Relaxed point defects in Mg4SiS6 (Cc)

Each is one defect in a periodic cell, named by the atoms that it adds and removes. Nearby atoms may have rearranged, and its site needn't be the most stable one. Unless it was free, the lattice is the bulk crystal's, which may come from another functional.

S in place of one Mg atom (Mg23S37Si6, charge -4), loosely relaxed in r2SCAN:
66
Lattice="-6.0556 10.324 -0.0045 -6.0556 -10.324 -0.0045 -4.3136 0 11.3905" pbc="T T T"
S -8.241 -1.574 0.021
Mg -5.671 3.867 0.115
S -7.99 5.208 0.093
Mg -6.213 -3.018 0.189
S -3.414 2.605 0.551
Mg -2.674 0.641 1.701
S -5.311 -6.651 2.095
S -8.112 -4.646 2.053
Mg -8.855 4.229 2.144
Mg -9.166 -2.212 2.208
S -5.309 0.234 2.175
S -8.307 1.791 2.174
S -5.273 6.993 2.153
S -2.162 -1.732 2.301
S -5.08 -3.192 2.43
S -11.06 0.012 2.43
S -5.571 3.79 2.632
Si -6.203 -4.895 2.902
Si -6.224 8.722 2.912
Si -6.357 1.883 2.976
Mg -11.865 1.952 3.829
Mg -5.844 -1.262 4.039
S -8.221 -8.855 4.209
Mg -6.057 5.764 4.191
S -8.251 -1.869 4.461
S -8.402 5.03 4.453
S -6.244 -5.2 4.993
S -12.291 -1.907 5.027
S -6.361 1.6 5.074
Mg -4.029 2.615 5.432
Mg -8.235 -3.99 5.729
Mg -10.052 -0.796 5.732
Mg -10.122 6.255 5.749
Mg -8.251 9.791 5.703
S -10.342 -5.263 5.763
S -10.347 1.615 5.753
S -4.332 -1.676 5.858
Mg -8.297 3.023 5.929
S -7.436 -7.021 7.65
S -7.377 6.631 7.622
S -4.244 1.603 7.686
S -10.224 4.745 7.684
S -7.646 -0.235 7.789
Mg -11.075 -4.357 7.925
S -10.485 -1.94 7.88
Mg -11.22 2.464 7.876
S -13.396 -0.144 8.027
S -7.567 -3.753 8.076
S -7.213 3.241 8.185
Si -8.383 -8.695 8.541
Mg -5.251 -0.507 8.525
Si -8.521 -1.962 8.646
Si -8.326 4.991 8.568
S -10.414 7.85 9.434
Mg -14.137 -2.197 9.56
Mg -7.942 -5.747 9.817
Mg -7.849 1.227 9.934
S -10.442 1.823 10.047
S -10.417 -5.071 10.158
S -14.42 2.002 10.592
S -8.332 5.554 10.595
S -8.539 -1.826 10.739
S -5.785 0.233 10.875
Mg -5.984 -2.295 11.236
Mg -12.317 0.871 11.262
Mg -12.316 -6.008 11.365

S in place of one Mg atom (Mg23S37Si6, charge +3, atomic moments summing to 0.6 μB), loosely relaxed in r2SCAN:
66
Lattice="-6.0556 10.324 -0.0045 -6.0556 -10.324 -0.0045 -4.3136 0 11.3905" pbc="T T T"
Mg -7.774 -6.107 0.138
Mg -1.739 -2.664 0.094
S -8.296 -1.669 0.08
Mg -8.157 0.735 0.077
S -8.15 5.222 0.113
Mg -5.949 4.185 0.278
S -5.355 0.622 1.426
S -5.388 -6.504 1.922
Mg -2.79 0.843 2.034
S -5.464 7.118 1.993
Mg -9.1 -2.666 2.18
S -2.311 -1.548 2.243
S -8.392 1.926 2.246
Mg -9.052 4.343 2.214
S -8.339 -5.021 2.306
S -11.388 0.297 2.347
S -5.441 -2.97 2.385
S -5.313 3.793 2.614
Si -6.377 2.017 2.792
Si -6.316 -4.828 2.87
Si -6.35 8.841 2.86
Mg -12.114 2.352 3.835
Mg -6.059 5.831 4.131
S -8.354 -8.759 4.294
Mg -6.149 -1.454 4.33
S -8.503 -1.97 4.467
S -8.348 4.897 4.49
S -6.189 1.244 4.76
S -6.162 -5.225 4.953
S -12.353 -1.884 4.953
Mg -4.164 2.704 5.382
Mg -8.304 -4.14 5.647
Mg -8.215 2.677 5.567
Mg -8.275 9.774 5.611
S -10.533 1.64 5.659
S -10.481 -5.233 5.823
Mg -10.229 -0.873 5.804
Mg -10.02 6.104 5.821
S -4.309 -1.812 5.859
S -7.185 -7.218 7.422
S -7.455 -0.324 7.63
S -11.212 2.763 7.6
S -4.197 1.725 7.714
S -7.637 6.523 7.68
Mg -11.203 -4.215 7.919
Mg -5.018 -0.688 7.905
S -7.539 -3.831 8.022
S -10.461 -1.836 8.037
S -13.469 -0.357 7.981
S -7.748 2.969 8.005
S -10.588 4.992 8.133
Si -14.359 1.446 8.422
Si -8.411 -1.994 8.549
Si -8.469 4.826 8.63
Mg -14.169 -2.287 9.661
Mg -7.916 1.014 9.684
Mg -8.129 -5.547 9.818
S -10.476 -4.901 10.15
S -10.412 8.837 10.106
S -14.335 2.025 10.473
S -8.25 -1.611 10.638
S -8.279 5.216 10.694
S -10.113 1.604 11.015
Mg -10.232 -9.687 11.343
Mg -10.381 -2.726 11.345
S -6.315 1.798 11.358

S in place of one Mg atom (Mg23S37Si6, charge +1, atomic moments summing to 0.6 μB), relaxed in r2SCAN:
66
Lattice="-6.0556 10.324 -0.0045 -6.0556 -10.324 -0.0045 -4.3136 0 11.3905" pbc="T T T"
Mg -7.973 -6.098 -0.005
Mg -6.064 4.035 0.017
S -8.222 -1.741 0.067
S -2.307 1.884 0.073
S -8.235 5.237 0.111
Mg -7.502 0.566 0.249
S -11.685 0.37 0.313
S -5.428 0.185 2.023
S -5.411 7.024 2.022
S -5.422 -6.76 2.115
S -2.139 -1.377 2.108
S -8.288 -5.012 2.225
Mg -9.068 -2.669 2.17
Mg -3.046 0.998 2.161
S -8.266 1.936 2.162
Mg -9.122 4.3 2.188
S -5.199 -3.278 2.3
S -11.018 0.133 2.28
S -5.191 3.609 2.345
Si -6.262 8.763 2.839
Si -6.289 -4.98 2.866
Si -6.306 1.921 2.909
Mg -5.925 -1.383 3.904
Mg -5.911 5.481 3.936
Mg -12.144 2.593 4.309
S -8.349 -8.718 4.448
S -8.313 -1.89 4.372
S -8.307 5.004 4.387
S -12.173 -1.651 4.919
S -6.206 -5.217 4.994
S -6.272 1.606 4.996
Mg -8.27 -4.003 5.662
S -4.307 -1.739 5.704
Mg -8.257 2.917 5.71
Mg -8.206 9.787 5.682
S -10.388 -5.24 5.78
Mg -9.929 -0.688 5.827
S -10.418 1.719 5.805
Mg -4.105 2.647 5.776
Mg -9.977 6.173 5.791
S -7.602 6.663 7.617
S -7.661 -0.18 7.674
Mg -5.256 -0.867 7.795
Mg -11.278 -4.295 7.857
S -10.508 -1.915 7.903
S -10.491 4.967 7.898
S -7.416 -3.608 7.973
S -4.486 1.516 7.977
Mg -11.235 2.592 7.957
S -7.408 3.257 8.018
S -7.58 -7.17 8.102
S -13.528 -0.269 8.067
Si -8.514 -1.908 8.567
Si -8.492 4.972 8.552
Si -8.587 -8.939 8.661
Mg -14.162 -2.278 9.634
Mg -8.069 1.361 9.63
Mg -8.084 -5.33 9.662
S -10.503 8.429 9.822
S -10.489 -5.005 10.077
S -10.436 1.899 10.135
S -8.394 5.344 10.64
S -8.398 -1.648 10.66
S -14.511 1.569 10.871
Mg -10.388 -2.927 11.376
Mg -6.163 -2.654 11.375

S in place of one Mg atom (Mg23S37Si6, charge -1, atomic moments summing to 0.6 μB), loosely relaxed in r2SCAN:
66
Lattice="-6.0556 10.324 -0.0045 -6.0556 -10.324 -0.0045 -4.3136 0 11.3905" pbc="T T T"
Mg -6.073 -2.832 0.014
Mg -6.048 4.099 0.007
Mg -7.822 -6.187 0.091
S -8.229 -1.598 0.087
S -2.238 1.766 0.124
S -8.212 5.298 0.145
Mg -1.85 -2.55 0.25
S -5.426 -6.658 2.032
S -5.374 0.229 2.029
S -5.453 7.108 2.025
S -8.306 -4.942 2.215
Mg -9.122 -2.555 2.18
Mg -2.95 0.766 2.195
Mg -9.063 4.233 2.182
S -8.298 1.868 2.251
S -5.284 -3.188 2.351
S -5.298 3.705 2.358
S -2.317 -1.615 2.511
S -11.272 0.172 2.483
Si -6.315 -4.934 2.894
Si -6.289 1.934 2.886
Si -6.312 8.812 2.984
Mg -11.972 2.111 3.938
Mg -5.945 -1.249 3.953
Mg -5.964 5.615 3.988
S -8.294 -8.77 4.421
S -8.321 -1.873 4.417
S -8.335 4.971 4.421
S -6.216 -5.234 4.99
S -6.182 1.617 4.985
S -12.256 -1.922 5.069
Mg -8.224 -3.991 5.71
S -4.317 -1.755 5.743
Mg -10.115 -0.741 5.698
Mg -8.212 2.846 5.704
Mg -10.077 6.135 5.725
Mg -8.202 9.745 5.684
S -10.373 -5.201 5.766
S -10.391 1.7 5.807
Mg -3.955 2.695 5.776
S -7.571 -7.041 7.635
S -7.462 6.648 7.695
Mg -5.135 -0.74 7.784
S -7.516 -0.191 7.772
Mg -11.113 -4.225 7.894
S -10.43 -1.83 7.944
S -4.384 1.589 7.945
Mg -11.231 2.71 7.885
S -10.423 5.076 7.946
S -7.446 3.201 8.04
S -7.49 -3.697 8.066
S -13.496 -0.164 8.055
Si -8.443 -8.712 8.636
Si -8.431 -1.911 8.614
Si -8.412 4.973 8.594
Mg -13.979 -2.137 9.566
Mg -8.107 1.306 9.724
S -10.462 8.171 9.702
Mg -8.074 -5.735 9.771
S -10.449 -4.96 10.133
S -10.483 1.97 10.106
S -8.357 -1.581 10.712
S -14.355 2.066 10.663
S -8.293 5.269 10.684
S -4.679 -0.536 11.024
Mg -12.305 0.872 11.372

S in place of one Mg atom (Mg23S37Si6, charge -3, atomic moments summing to 0.7 μB), loosely relaxed in r2SCAN:
66
Lattice="-6.0556 10.324 -0.0045 -6.0556 -10.324 -0.0045 -4.3136 0 11.3905" pbc="T T T"
Mg -7.932 -6 0.006
S -8.218 -1.563 0.052
Mg -5.833 3.956 0.055
S -8.076 5.264 0.111
Mg -6.189 -2.981 0.179
S -3.157 2.435 0.464
Mg -2.685 0.586 1.871
S -5.36 -6.671 2.075
S -8.143 -4.669 2.079
S -5.28 0.189 2.123
Mg -8.957 4.242 2.146
S -5.284 6.999 2.129
Mg -9.161 -2.231 2.219
S -8.248 1.837 2.157
S -5.09 -3.213 2.431
S -2.177 -1.764 2.367
S -11.07 0.019 2.454
S -5.392 3.743 2.51
Si -6.227 -4.91 2.907
Si -12.268 -1.611 2.936
Si -6.272 1.883 2.901
Mg -11.866 1.961 3.854
Mg -5.846 -1.25 4.043
Mg -5.998 5.679 4.108
S -8.207 -8.883 4.266
S -8.363 4.989 4.445
S -8.244 -1.86 4.464
S -6.239 -5.22 4.996
S -12.266 -1.927 5.047
S -6.252 1.581 5.005
Mg -3.954 2.625 5.506
Mg -8.227 -3.983 5.741
Mg -10.055 -0.767 5.721
Mg -10.109 6.201 5.739
Mg -8.221 9.745 5.73
S -10.337 -5.264 5.764
S -10.336 1.663 5.774
Mg -8.2 2.914 5.799
S -4.344 -1.703 5.909
S -7.473 -7.039 7.641
S -7.651 -0.247 7.725
S -4.285 1.62 7.734
S -7.44 6.658 7.67
S -10.367 4.938 7.838
Mg -11.139 -4.352 7.9
S -10.481 -1.953 7.856
Mg -11.189 2.604 7.871
S -7.508 -3.73 8.087
S -13.425 -0.158 8.057
S -7.341 3.231 8.112
Mg -5.227 -0.613 8.212
Si -8.408 -8.707 8.567
Si -8.522 -1.97 8.616
Si -8.395 4.995 8.575
Mg -14.095 -2.156 9.61
S -10.411 8.102 9.709
Mg -7.981 -5.752 9.792
Mg -7.906 1.136 9.848
S -10.42 -5.024 10.133
S -10.442 1.885 10.051
S -14.423 2.027 10.611
S -8.345 5.478 10.63
S -8.562 -1.727 10.71
S -5.748 0.232 10.847
Mg -12.32 0.885 11.248
Mg -6.143 -2.363 11.342

S in place of one Si atom (Mg24S37Si5, charge +2), loosely relaxed in r2SCAN:
66
Lattice="-6.0556 10.324 -0.0045 -6.0556 -10.324 -0.0045 -4.3136 0 11.3905" pbc="T T T"
Mg -6.036 -2.913 0.038
Mg -6.115 -9.826 0.061
Mg -7.848 -6.125 0.071
Mg -1.87 -2.678 0.104
S -8.202 -1.729 0.105
S -2.142 1.78 0.067
Mg -6.058 4.018 0.066
S -8.215 5.219 0.087
Mg -7.559 0.608 0.198
S -5.419 -6.704 1.981
S -5.458 0.198 1.987
S -5.42 7.088 2.013
Mg -3.053 0.874 2.148
S -8.313 -5.015 2.239
Mg -9.071 -2.645 2.212
S -8.313 1.93 2.156
Mg -9.108 4.316 2.186
S -2.247 -1.495 2.26
S -11.274 0.221 2.347
S -5.232 -3.27 2.378
S -5.232 3.641 2.41
Si -6.315 -5.001 2.887
Si -6.338 1.923 2.889
Si -6.29 8.816 2.886
Mg -5.955 -1.322 3.942
Mg -11.993 2.17 3.949
Mg -5.957 5.64 3.989
S -8.338 -8.742 4.377
S -8.317 -1.886 4.404
S -8.324 4.997 4.407
S -6.236 -5.34 4.987
S -12.263 -1.829 4.982
S -6.259 1.554 4.984
Mg -4.111 2.744 5.518
Mg -8.284 9.715 5.476
Mg -8.237 -4.013 5.637
Mg -10.062 -0.741 5.71
Mg -8.241 2.878 5.673
Mg -10.11 6.109 5.69
S -10.404 -5.181 5.8
S -4.351 -1.772 5.77
S -10.394 1.683 5.767
S -7.505 -0.165 7.741
S -7.55 -7.136 7.811
S -7.569 6.764 7.786
Mg -11.228 -4.173 7.888
S -10.456 -1.803 7.923
Mg -5.189 -0.963 7.906
S -4.3 1.623 7.947
Mg -11.074 2.645 7.893
S -10.461 5.035 7.918
S -7.413 -3.614 7.981
S -13.538 -0.126 7.98
S -7.424 3.243 8.004
S -8.437 -8.817 8.572
Si -8.458 -1.872 8.58
Si -8.449 4.988 8.562
Mg -8.076 -5.371 9.664
Mg -8.065 1.312 9.668
Mg -14.255 -2.523 9.97
S -10.46 -4.985 10.08
S -10.425 1.918 10.118
S -10.477 8.748 10.13
S -14.394 1.718 10.576
S -8.366 -1.619 10.681
S -8.35 5.253 10.678

S in place of one Si atom (Mg24S37Si5, charge +1, atomic moments summing to 0.7 μB), loosely relaxed in r2SCAN:
66
Lattice="-6.0556 10.324 -0.0045 -6.0556 -10.324 -0.0045 -4.3136 0 11.3905" pbc="T T T"
Mg -7.84 -6.13 0.041
Mg -6.049 -2.882 -0.001
Mg -6.16 -9.857 0.067
Mg -1.934 -2.687 0.09
S -8.218 -1.718 0.112
Mg -7.732 0.674 0.113
S -2.18 1.775 0.084
S -8.249 5.209 0.069
S -5.387 -6.704 1.984
S -5.42 0.21 2.005
S -5.373 7.095 2.046
S -8.295 -5.038 2.219
Mg -9.027 -2.662 2.231
Mg -3.021 0.836 2.194
S -8.31 1.864 2.224
Mg -9.057 4.246 2.181
S -5.252 -3.237 2.339
S -2.241 -1.535 2.27
S -5.276 3.668 2.321
S -11.322 0.234 2.362
Si -6.291 -4.987 2.851
Si -6.301 1.933 2.891
Si -6.286 8.805 2.906
Mg -5.943 -1.302 3.944
Mg -11.992 2.186 3.974
Mg -5.926 5.574 3.956
S -8.318 -8.774 4.427
S -8.299 -1.891 4.43
S -8.299 4.978 4.399
S -6.192 -5.318 4.945
S -12.255 -1.819 4.999
S -6.154 1.635 4.991
Mg -8.258 9.706 5.599
Mg -8.183 -4.032 5.689
Mg -10.062 -0.728 5.717
Mg -8.204 2.856 5.687
Mg -10.072 6.11 5.671
S -10.375 -5.161 5.778
S -4.348 -1.785 5.765
S -10.381 1.699 5.782
Mg -3.939 2.753 5.773
S -7.542 -6.821 7.607
S -7.538 -0.108 7.732
Mg -11.26 2.757 7.829
S -7.517 6.746 7.758
Mg -11.19 -4.176 7.874
S -10.469 -1.793 7.926
Mg -5.248 -1.025 7.909
S -10.409 5.08 7.905
S -7.356 -3.503 7.999
S -4.371 1.451 8.014
S -7.379 3.244 8.018
S -13.669 -0.397 8.124
Si -8.408 4.993 8.538
Si -8.473 -1.808 8.58
S -14.539 1.347 8.605
Mg -8.041 -5.416 9.555
Mg -8.119 1.368 9.658
Mg -14.259 -2.484 9.929
S -10.511 1.944 10.049
S -10.44 -4.972 10.07
S -10.52 8.706 10.147
S -14.443 1.632 10.611
S -8.388 -1.562 10.683
S -8.34 5.258 10.66
Mg -10.402 4.04 11.377

Mg in place of one S atom (Mg25S35Si6, charge +2), relaxed in r2SCAN:
66
Lattice="-6.0556 10.324 -0.0045 -6.0556 -10.324 -0.0045 -4.3136 0 11.3905" pbc="T T T"
S -8.195 -1.812 0.072
S -2.198 1.745 0.137
S -8.221 5.289 0.052
S -5.612 0.124 2.048
S -5.092 -6.76 2.121
S -5.294 7.097 2.07
S -8.169 -5.165 2.177
Mg -8.937 -2.774 2.207
S -2.159 -1.58 2.241
Mg -3.199 0.78 2.2
Mg -9.298 5.333 2.212
S -5.147 -3.329 2.338
S -11.379 0.325 2.347
S -5.475 3.505 2.296
Si -6.202 -5.07 2.885
Si -12.276 -1.53 2.93
Si -6.684 1.821 2.876
Mg -9.394 1.753 3.004
Mg -5.865 5.452 3.87
Mg -12.24 2.383 4.146
Mg -5.966 -1.052 4.178
S -8.422 -8.817 4.429
S -8.276 -1.937 4.413
S -8.27 4.99 4.407
S -6.172 -5.355 4.982
S -12.19 -1.753 5.022
S -6.262 1.553 5.012
S -10.235 1.685 5.549
Mg -8.2 -4.072 5.704
Mg -8.172 9.746 5.736
S -10.378 -5.227 5.758
S -4.277 -1.757 5.819
Mg -9.976 -0.805 5.813
Mg -4.088 2.659 5.753
Mg -9.953 6.16 5.799
Mg -8.078 2.961 5.857
S -7.5 -7.101 7.692
S -7.563 -0.206 7.692
S -7.572 6.681 7.722
Mg -11.153 2.629 7.769
Mg -11.218 -4.265 7.864
Mg -5.151 -0.797 7.897
S -10.425 4.96 7.882
S -7.398 -3.649 8.027
S -10.458 -1.878 7.988
S -4.378 1.577 7.987
S -13.429 -0.212 8.154
S -7.329 3.249 8.165
Si -8.435 -8.761 8.619
Si -8.439 -1.917 8.597
Si -8.452 4.965 8.609
Mg -8.052 -5.563 9.616
Mg -8.061 1.211 9.694
Mg -14.226 -2.397 9.796
S -10.437 1.876 9.982
S -10.442 -5.04 10.076
S -10.439 8.833 10.109
Mg -12.254 0.349 10.43
S -8.346 -1.574 10.69
S -14.301 1.844 10.724
S -8.445 5.308 10.705
Mg -10.363 -9.673 11.349
Mg -12.296 -6.157 11.274
Mg -10.315 -2.932 11.36
Mg -6.125 -2.608 11.377
Mg -10.455 3.964 11.375

Mg in place of one S atom (Mg25S35Si6, charge +4), loosely relaxed in r2SCAN:
66
Lattice="-6.0556 10.324 -0.0045 -6.0556 -10.324 -0.0045 -4.3136 0 11.3905" pbc="T T T"
Mg -5.941 -9.628 0.124
Mg -1.829 -2.56 0.133
S -8.245 -1.671 0.117
Mg -7.693 0.686 0.113
S -2.107 1.731 0.123
Mg -6.105 -2.897 0.167
S -8.157 5.345 0.238
Mg -6.222 3.825 0.263
S -5.371 -6.715 2.027
S -8.222 -4.836 1.992
S -8.13 2.188 2.024
S -5.35 7.075 2.046
S -5.474 0.146 2.056
Mg -3.083 0.735 2.103
Mg -9.108 -2.397 2.28
Mg -9.151 4.547 2.316
S -2.202 -1.541 2.382
S -11.17 0.183 2.4
S -5.107 -3.329 2.49
S -5.082 3.614 2.557
Si -6.286 -5.01 2.883
Si -12.281 -1.533 2.929
Si -6.28 1.894 2.96
Mg -8.894 -6.272 3.822
Mg -5.864 -1.359 4.036
Mg -11.91 2.133 3.957
Mg -5.946 5.707 4.046
S -8.446 -8.662 4.32
S -8.221 -1.961 4.487
S -8.237 5.024 4.519
S -6.632 -5.562 4.913
S -12.184 -1.868 5.031
S -6.41 1.421 5.021
Mg -8.134 9.798 5.551
S -10.303 1.617 5.716
S -10.311 -5.379 5.775
Mg -9.937 -0.78 5.765
Mg -4.356 2.417 5.832
Mg -8.248 2.918 5.782
Mg -8.223 -3.919 5.935
S -4.215 -1.675 5.873
Mg -9.525 6.351 6.076
S -13.091 0.545 7.633
S -7.523 -0.312 7.786
S -10.487 4.798 7.769
Mg -11.308 -4.3 7.913
S -10.39 -2.01 7.869
Mg -11.038 2.332 7.882
S -7.677 6.691 7.913
Mg -5.164 -0.913 7.989
S -4.426 1.583 8.114
S -7.356 3.211 8.104
S -7.352 -3.789 8.214
Si -8.561 4.849 8.632
Si -8.441 -2.013 8.677
Si -14.608 1.314 8.712
Mg -8.024 1.187 9.721
Mg -8.175 -5.315 10.056
S -10.55 -4.962 10.142
S -10.371 1.855 10.143
Mg -14.351 -2.732 10.219
S -10.376 8.886 10.216
S -14.227 2.016 10.597
S -8.558 5.124 10.743
S -8.408 -1.647 10.763
Mg -12.319 -6.187 11.286

Mg in place of one S atom (Mg25S35Si6, charge -2), relaxed in r2SCAN:
66
Lattice="-6.0556 10.324 -0.0045 -6.0556 -10.324 -0.0045 -4.3136 0 11.3905" pbc="T T T"
Mg -1.954 -2.682 0.022
S -8.287 5.205 0.032
Mg -7.974 -6.08 0.121
Mg -6.079 -2.876 0.066
S -8.186 -1.612 0.122
S -2.138 1.837 0.238
S -11.287 0.162 2.013
S -5.308 0.158 2.139
S -8.245 1.852 2.116
Mg -9.069 4.218 2.138
S -5.369 7.016 2.139
S -5.419 -6.671 2.222
Mg -9.084 -2.541 2.21
S -8.343 -4.947 2.274
S -2.234 -1.573 2.265
Mg -2.944 0.844 2.303
S -5.241 3.595 2.283
S -5.284 -3.243 2.423
Si -6.256 8.823 2.805
Si -6.279 1.873 2.889
Si -6.378 -4.95 2.998
Mg -11.899 1.777 3.791
Mg -5.848 5.365 3.941
Mg -5.946 -1.298 4.045
S -8.342 -1.807 4.411
S -8.304 5.018 4.359
S -8.225 -8.657 4.521
S -12.158 -1.528 4.913
S -6.27 1.608 5.011
S -6.395 -4.993 5.136
S -10.405 1.804 5.715
Mg -8.242 2.936 5.693
Mg -10.038 6.192 5.728
S -10.348 -5.508 5.787
S -4.255 -1.692 5.804
Mg -8.122 9.846 5.844
Mg -9.969 -0.61 5.875
Mg -8.488 -3.665 6.094
Mg -7.84 -6.604 6.505
Mg -4.258 2.259 6.582
S -10.263 -2.444 7.629
S -8.093 -0.033 7.568
S -7.525 6.738 7.704
S -10.446 4.958 7.846
Mg -11.335 -4.73 7.93
Mg -11.323 2.543 7.948
Mg -5.339 -1.175 7.999
S -7.282 3.44 7.969
S -6.934 -3.184 8.092
S -13.364 -0.388 8.116
Si -13.904 1.776 8.113
S -5.172 1.158 8.518
Si -8.46 -1.83 8.569
Si -8.476 5.071 8.552
Mg -8.139 -5.785 9.446
Mg -7.658 1.444 9.502
Mg -14.115 -2.153 9.702
S -10.27 1.931 10.093
S -10.511 -4.997 10.23
S -10.416 8.611 10.233
S -14.245 2.038 10.304
S -8.455 -1.543 10.666
S -8.402 5.331 10.658
Mg -10.338 -9.578 10.794
Mg -12.227 0.854 11.179
Mg -10.419 4.031 11.355

Mg in place of one S atom (Mg25S35Si6, charge -4), loosely relaxed in r2SCAN:
66
Lattice="-6.0556 10.324 -0.0045 -6.0556 -10.324 -0.0045 -4.3136 0 11.3905" pbc="T T T"
Mg -6.074 -2.978 0.026
S -2.262 1.81 0.048
Mg -7.959 -6.073 0.228
Mg -1.751 -2.696 0.162
S -8.18 5.18 0.207
Mg -7.581 0.565 0.312
Mg -6.151 3.674 0.268
S -5.726 -6.495 1.753
S -5.445 0.2 1.998
S -5.324 7.285 1.991
Mg -8.915 -2.166 2.208
S -11.713 0.426 2.198
Mg -3.197 1.043 2.249
Mg -9.073 3.843 2.247
S -8.471 -4.704 2.298
S -2.344 -1.507 2.321
S -5.421 -3.081 2.409
Si -6.916 1.976 2.455
S -5.013 3.507 2.451
Mg -9.306 1.019 2.702
Si -6.438 -4.842 2.824
Si -6.38 8.888 2.886
Mg -5.731 5.455 3.732
Mg -11.838 2.419 3.888
Mg -5.975 -0.947 4.098
S -8.124 5.036 4.324
S -8.244 -8.657 4.46
S -8.252 -1.987 4.64
S -6.131 -5.351 4.896
S -12.173 -1.655 4.97
Mg -7.917 2.557 5.004
S -5.945 1.107 5.539
Mg -9.896 6.083 5.644
Mg -8.208 9.798 5.573
S -10.275 1.637 5.744
Mg -4.095 2.605 5.75
S -10.374 -5.254 5.79
Mg -8.164 -4.165 5.751
S -4.232 -1.826 5.766
Mg -9.922 -0.761 5.957
Mg -5.221 -0.39 7.558
S -7.683 -0.278 7.843
Mg -11.03 2.668 7.832
S -7.476 3.231 7.819
S -10.448 5.064 7.843
S -7.539 6.669 7.778
S -7.381 -7.074 7.852
Mg -11.228 -4.322 7.894
S -10.491 -1.961 8.037
S -13.568 -0.201 7.96
S -7.48 -3.76 8.101
S -4.312 1.838 8.292
Si -8.469 4.919 8.556
Si -8.487 -2.022 8.713
Si -14.384 1.579 8.717
Mg -8.073 1.507 9.533
Mg -14.254 -2.05 9.559
Mg -8.04 -5.615 9.801
S -10.436 1.784 10.006
S -10.581 8.872 9.96
S -10.494 -5.074 10.097
S -8.474 5.06 10.665
S -8.342 -1.816 10.79
S -14.189 1.721 10.821
Mg -10.432 -9.575 11.094
S -12.502 -1.813 11.235

Mg in place of one S atom (Mg25S35Si6, charge +3, atomic moments summing to 0.5 μB), loosely relaxed in r2SCAN:
66
Lattice="-6.0556 10.324 -0.0045 -6.0556 -10.324 -0.0045 -4.3136 0 11.3905" pbc="T T T"
Mg -5.932 -9.613 0.057
Mg -1.957 -2.611 0.13
S -8.256 -1.643 0.116
Mg -7.786 0.752 0.064
S -2.129 1.724 0.099
Mg -6.139 -2.925 0.182
Mg -6.217 3.856 0.242
S -8.213 5.292 0.238
S -8.213 -4.838 1.974
S -5.351 -6.711 2.059
S -5.458 0.144 2.073
Mg -3.067 0.688 2.069
S -8.131 2.14 2.084
S -5.321 7.076 2.062
Mg -9.088 -2.389 2.288
Mg -9.113 4.48 2.342
S -2.211 -1.591 2.39
S -11.212 0.196 2.369
S -5.133 -3.312 2.511
S -5.093 3.634 2.525
Si -6.287 -5.011 2.899
Si -12.283 -1.532 2.915
Si -6.249 1.897 2.971
Mg -8.912 -6.276 3.8
Mg -11.898 2.131 3.983
Mg -5.844 -1.335 4.071
Mg -5.918 5.734 4.06
S -8.438 -8.659 4.226
S -8.204 -1.969 4.504
S -8.205 5.058 4.523
S -6.664 -5.563 4.918
S -12.159 -1.839 5.022
S -6.32 1.461 5.044
Mg -8.052 9.881 5.596
S -10.19 1.654 5.678
S -10.31 -5.415 5.771
Mg -9.892 -0.752 5.806
Mg -8.156 2.955 5.792
S -4.157 -1.608 5.894
Mg -4.221 2.359 5.919
Mg -8.255 -3.922 5.988
Mg -9.459 6.424 6.077
S -13.082 1.043 7.359
S -10.466 4.854 7.728
S -10.39 -2.106 7.823
S -7.558 -0.38 7.784
Mg -11.037 2.401 7.829
Mg -11.318 -4.402 7.927
S -7.65 6.735 7.922
Mg -5.144 -0.812 8.016
S -7.327 3.263 8.141
S -4.415 1.564 8.17
S -7.413 -3.894 8.287
Si -8.561 4.9 8.625
Si -8.467 -2.092 8.691
Si -14.597 0.923 8.772
Mg -8.056 1.131 9.722
Mg -8.23 -5.639 10.086
S -10.384 1.89 10.119
S -10.569 -4.995 10.174
Mg -14.402 -2.612 10.188
S -10.518 8.826 10.269
S -14.217 2.001 10.568
S -8.592 5.201 10.731
S -8.486 -1.628 10.763
Mg -12.396 -6.191 11.247

Mg in place of one S atom (Mg25S35Si6, charge +1, atomic moments summing to 0.4 μB), loosely relaxed in r2SCAN:
66
Lattice="-6.0556 10.324 -0.0045 -6.0556 -10.324 -0.0045 -4.3136 0 11.3905" pbc="T T T"
Mg -6.013 -9.676 0.024
Mg -6.005 -2.923 0.013
Mg -6.139 3.963 0.019
S -8.201 -1.8 0.078
S -2.175 1.747 0.131
S -8.219 5.295 0.067
S -5.554 0.114 2.043
S -5.077 -6.763 2.139
S -5.335 7.076 2.069
S -8.278 -5.121 2.197
Mg -8.992 -2.743 2.212
S -2.218 -1.581 2.231
Mg -3.172 0.786 2.202
Mg -9.336 5.306 2.224
S -5.409 3.504 2.31
S -5.174 -3.305 2.372
S -11.302 0.256 2.368
Mg -9.316 1.769 2.804
Si -6.274 -5.06 2.865
Si -6.621 1.81 2.895
Si -6.271 8.777 2.93
Mg -5.859 5.443 3.869
Mg -5.945 -1.09 4.144
Mg -12.169 2.358 4.094
S -8.372 -8.819 4.427
S -8.281 -1.928 4.416
S -8.263 4.999 4.416
S -6.204 -5.343 4.98
S -12.229 -1.801 5.024
S -6.189 1.535 5.034
S -10.224 1.686 5.557
Mg -8.203 -4.061 5.704
Mg -4.041 2.663 5.744
Mg -8.173 9.745 5.747
S -10.378 -5.225 5.77
S -4.278 -1.766 5.828
Mg -10.024 -0.8 5.762
Mg -8.055 2.922 5.801
Mg -10.014 6.136 5.761
S -7.499 -7.093 7.694
S -7.546 -0.202 7.711
S -7.56 6.688 7.743
Mg -11.141 2.642 7.752
Mg -11.213 -4.255 7.876
Mg -5.143 -0.786 7.903
S -10.436 4.984 7.884
S -7.419 -3.657 8.035
S -10.456 -1.867 7.958
S -4.382 1.584 7.966
S -7.351 3.243 8.13
S -13.434 -0.208 8.157
Si -8.443 -8.753 8.617
Si -8.445 -1.912 8.592
Si -8.456 4.965 8.597
Mg -8.058 -5.581 9.641
Mg -8.057 1.23 9.693
Mg -14.234 -2.412 9.819
S -10.442 1.885 9.984
S -10.45 -5.025 10.096
S -10.441 8.843 10.122
Mg -12.28 0.376 10.452
S -8.362 -1.58 10.687
S -14.305 1.863 10.723
S -8.444 5.291 10.7
Mg -12.292 -6.141 11.333
Mg -6.141 -2.601 11.385
